Relaxed point defects in Cu2SiSe3 (P21/c)

Each is one defect in a periodic cell, named by the atoms that it adds and removes. Nearby atoms may have rearranged, and its site needn't be the most stable one. Unless it was free, the lattice is the bulk crystal's, which may come from another functional.

One interstitial H atom (Cu32HSe48Si16, charge +1), loosely relaxed in r2SCAN+rVV10:
97
Lattice="0 -12.8883 0 -0.2615 -6.4442 -11.8352 12.7871 -6.4442 -0.1749" pbc="T T T"
Si 1.895 -13.914 -11.863
Si 8.231 -13.914 -11.934
Se 8.078 -11.581 -11.874
Si 3.963 -18.245 -11.828
Se 8.063 -18.014 -11.844
Se 1.658 -18.032 -11.728
Se 1.683 -11.594 -11.743
Cu 11.571 -21.519 -10.225
Se 11.371 -23.952 -10.133
Se 11.367 -17.527 -10.147
Cu 11.592 -15.122 -10.127
Se 7.588 -21.239 -10.046
Se 4.987 -17.524 -9.95
Cu 5.153 -15.106 -10.032
Se 7.568 -14.813 -9.999
Se 4.985 -11.096 -9.992
Cu 5.197 -8.685 -10.018
Se 1.191 -14.821 -9.94
Se 1.201 -8.366 -9.916
Cu 9.38 -16.242 -9.084
Cu 9.386 -9.77 -9.147
Cu 2.974 -16.236 -8.972
Cu 2.99 -9.799 -8.979
Cu 6.229 -19.475 -8.884
Cu -0.156 -12.995 -8.879
Cu 6.214 -13.024 -8.898
Cu -0.18 -6.559 -8.846
Se 10.623 -20.735 -8.062
Cu 10.432 -18.321 -7.99
Se 8.021 -18.04 -7.967
Se 10.604 -14.266 -8.02
Cu 10.436 -11.842 -7.986
Se 8.028 -11.578 -8.008
Se 1.604 -18.048 -7.897
Se 4.226 -14.314 -7.879
Se 1.636 -11.598 -7.899
Se 4.267 -7.892 -7.856
Cu 4.006 -18.352 -7.836
Cu 4.048 -11.887 -7.819
Si 11.626 -21.465 -6.168
Si 11.638 -15.014 -6.149
Se 1.138 -14.824 -6.148
Se 7.493 -14.821 -6.124
Si 7.336 -10.685 -6.096
Se 7.578 -8.381 -6.095
Se 1.159 -8.35 -6.099
Se 11.411 -17.326 -6.037
Si 7.317 -17.148 -6.036
Si 5.191 -15.099 -5.978
Se 11.389 -10.892 -6.001
Si 0.937 -10.674 -5.98
Si 0.924 -4.249 -5.967
Se 5.014 -17.419 -5.867
Si 5.251 -8.63 -5.94
Se 5.063 -10.972 -5.827
Se 10.987 -20.372 -4.312
Se 10.946 -14.151 -4.183
H 9.5 -11.007 -4.227
Se 8.267 -17.89 -4.102
Se 4.356 -14.223 -4.095
Cu 8.572 -14.008 -4.137
Cu 1.985 -13.893 -4.125
Se 8.126 -11.58 -4.07
Se 1.934 -11.437 -4.084
Cu 2.134 -7.442 -4.099
Cu 8.579 -7.445 -4.102
Se 1.877 -5.021 -4.056
Se 4.536 -7.734 -4.016
Cu 9.779 -16.15 -3.335
Cu -0.054 -6.307 -3.054
Cu 3.094 -16.02 -2.992
Cu -0.006 -12.698 -3.044
Cu 3.142 -9.523 -2.961
Cu 6.32 -6.336 -3.011
Cu 10.175 -8.779 -2.48
Cu 5.567 -13.258 -2.28
Se 11.3 -10.915 -2.17
Se 11.419 -17.401 -2.104
Se 7.523 -14.629 -2.058
Cu 7.324 -17.03 -1.977
Se 4.907 -10.935 -1.96
Cu 7.274 -10.696 -1.959
Se 7.605 -8.281 -2.039
Se 4.927 -4.497 -2.005
Cu 1.031 -10.623 -1.9
Se 1.171 -8.211 -1.934
Cu 0.93 -4.218 -1.878
Se 1.135 -1.792 -1.927
Se 10.827 -14.134 -0.365
Se 10.821 -7.72 -0.251
Si 10.645 -18.262 -0.195
Si 8.52 -13.893 -0.152
Si 10.624 -11.81 -0.217
Se 4.464 -7.715 -0.184
Se 4.427 -14.144 -0.119
Si 4.253 -5.39 -0.066
Si 2.105 -13.913 -0.03

One interstitial H atom (Cu32HSe48Si16, charge -1), loosely relaxed in r2SCAN+rVV10:
97
Lattice="0 -12.8883 0 -0.2615 -6.4442 -11.8352 12.7871 -6.4442 -0.1749" pbc="T T T"
Si 8.274 -20.386 -11.933
Si 1.882 -7.528 -11.854
Se 8.066 -18.06 -11.836
Se 8.047 -11.613 -11.838
Se 1.663 -18.091 -11.728
Se 1.676 -11.649 -11.744
Cu 11.557 -15.086 -10.15
Se 11.342 -23.983 -10.076
Cu 11.583 -21.569 -10.131
Se 11.362 -17.51 -10.105
Cu 5.185 -15.135 -10.056
Se 7.572 -21.281 -10.003
Se 4.953 -17.554 -10.001
Se 7.588 -14.824 -10.023
Se 4.945 -11.105 -9.993
Cu 5.158 -8.684 -10.035
Se 1.205 -14.847 -9.927
Se 1.186 -8.407 -9.919
Cu 9.378 -16.234 -9.082
Cu 2.962 -16.274 -8.975
Cu 2.949 -9.83 -8.966
Cu 9.389 -9.765 -8.992
Cu 6.202 -19.479 -8.91
Cu 6.216 -13.023 -8.903
Cu -0.188 -13.031 -8.842
Cu -0.184 -6.578 -8.818
Se 10.632 -20.736 -8.009
Cu 10.353 -18.332 -8.005
Se 7.958 -18.036 -7.982
Se 10.601 -14.261 -8.01
Se 8.008 -11.605 -7.973
Se 4.259 -14.322 -7.908
Cu 10.449 -11.837 -7.854
Se 1.583 -11.634 -7.866
Se 4.221 -7.888 -7.884
Se 1.593 -5.201 -7.869
Cu 3.998 -18.349 -7.836
Cu 3.996 -11.904 -7.834
Si 11.869 -20.913 -6.069
H 12.292 -19.473 -6.115
Si 11.572 -15 -6.097
Se 7.523 -14.841 -6.15
Se 1.105 -8.417 -6.066
Se 7.524 -8.398 -6.141
Se 11.309 -17.296 -6.019
Si 7.292 -17.164 -6.033
Si 5.215 -15.067 -5.982
Se 1.337 -14.979 -6.027
Si 7.306 -10.72 -6.043
Si 5.215 -8.636 -5.982
Se 4.983 -17.392 -5.864
Se 4.995 -10.959 -5.867
Se 11.375 -10.813 -5.948
Si 0.836 -10.736 -5.943
Si 0.82 -4.328 -5.929
Cu 8.499 -13.899 -4.171
Cu 8.533 -7.453 -4.169
Se 8.29 -17.915 -4.135
Se 10.903 -14.161 -4.129
Se 8.271 -11.482 -4.128
Cu 2.106 -7.497 -4.097
Se 4.556 -14.202 -4.022
Cu 2.15 -13.924 -4.038
Se 1.824 -11.515 -4.038
Se 4.521 -7.76 -4.043
Se 10.912 -7.823 -4.005
Se 1.883 -5.092 -4.042
Cu 12.704 -12.761 -3.218
Cu 12.63 -19.213 -3.147
Cu 6.315 -12.754 -3.114
Cu 9.567 -9.633 -3.098
Cu 6.312 -6.314 -3.112
Cu 3.137 -16.047 -2.959
Cu 9.539 -15.976 -3.046
Cu 3.126 -9.592 -2.976
Se 11.311 -17.355 -2.066
Se 11.347 -10.985 -2.083
Cu 7.347 -17.102 -1.99
Se 7.553 -14.685 -2.008
Se 4.92 -10.975 -2.004
Cu 7.337 -10.656 -1.974
Se 7.545 -8.243 -2.027
Se 4.939 -4.531 -2.002
Cu 0.94 -10.705 -1.861
Se 1.165 -8.283 -1.934
Cu 0.975 -4.256 -1.891
Se 1.165 -1.829 -1.923
Se 10.841 -14.177 -0.258
Se 10.837 -7.707 -0.289
Se 4.453 -14.19 -0.185
Si 10.639 -11.852 -0.155
Se 4.462 -7.748 -0.194
Si 4.23 -11.868 -0.068
Si 8.53 -7.489 -0.131
Si 4.243 -5.427 -0.069
Si 10.623 -5.381 -0.145
Si 2.152 -7.53 -0.033
